Relaxed structures from a DFT study of the aqueous oxidation of the Ge-H bond of Ge(GeH3)(OH)2-H (a cluster model of germanium) by HO2⁻; 3 further explicit waters

They can include metastable forms and fragments. Learned potentials proposed many of the starting structures.

The reactants' complex (2 Ge, 13 H and 7 O atoms, charge -1, singlet), relaxed in B3LYP-D4 in a continuum of water:
22
pbc="F F F"
O 1.268 -1.114 -1.341
Ge 1.548 -1.836 0.31
O 2.153 -0.487 1.352
Ge -0.547 -2.745 1.169
H 2.773 -2.751 0.154
O -0.311 1.745 -0.751
O 1.059 1.711 -1.27
O -0.008 1.147 1.75
O -1.37 -0.436 -1.725
O -1.144 4.187 -1.246
H 0.3 -1.032 -1.532
H 1.407 0.133 1.563
H -0.299 -3.402 2.539
H -1.563 -1.599 1.327
H -1.106 -3.794 0.19
H 1.265 0.747 -1.276
H -0.718 0.521 1.958
H -0.159 1.397 0.772
H -1.038 0.444 -1.344
H -1.909 -0.826 -1.022
H -0.81 3.256 -1.047
H -0.793 4.734 -0.529

The products' complex (2 Ge, 13 H and 7 O atoms, charge -1, singlet), relaxed in B3LYP-D4 in a continuum of water:
22
pbc="F F F"
O 0.937 -1.961 -0.548
Ge 1.394 -0.514 0.45
O 3.158 -0.964 0.65
Ge 0.262 -0.515 2.62
H -0.073 1.754 -0.04
O 1.232 0.962 -0.464
O -0.951 2.222 0.184
O 0.374 0.811 -2.919
O -2.649 0.11 -0.029
O -1.296 -1.231 -2.066
H 0.12 -1.775 -1.071
H 3.593 -0.404 1.312
H -1.188 -1.014 2.462
H 0.997 -1.445 3.606
H 0.236 0.911 3.201
H -0.855 2.511 1.104
H 0.769 0.859 -1.983
H 1.093 0.49 -3.483
H -2.056 0.9 0.091
H -2.507 -0.42 0.77
H -0.762 -0.51 -2.477
H -1.824 -0.774 -1.369

An intermediate (2 Ge, 13 H and 7 O atoms, charge -1, singlet), relaxed in B3LYP-D4 in a continuum of water:
22
pbc="F F F"
O 2.77 -1.642 1.159
Ge 1.337 -1.066 -0.007
O 0.714 0.157 1.247
Ge 0.126 -3.195 -0.09
H 2.367 -0.489 -1.008
O 0.012 -0.228 -1.332
O -1.377 -0.601 -1.129
O -1.867 0.89 1.113
O -1.699 3.427 -0.033
O 0.045 2.368 -1.827
H 2.448 -2.225 1.863
H 1.187 0.016 2.082
H 1.051 -4.346 0.375
H -0.369 -3.539 -1.51
H -1.094 -3.189 0.857
H -1.65 -0.052 -0.348
H -1.854 1.82 0.788
H -0.916 0.674 1.29
H -1.232 4.064 0.528
H -1.021 3.113 -0.687
H 0.058 1.382 -1.627
H 0.961 2.661 -1.706
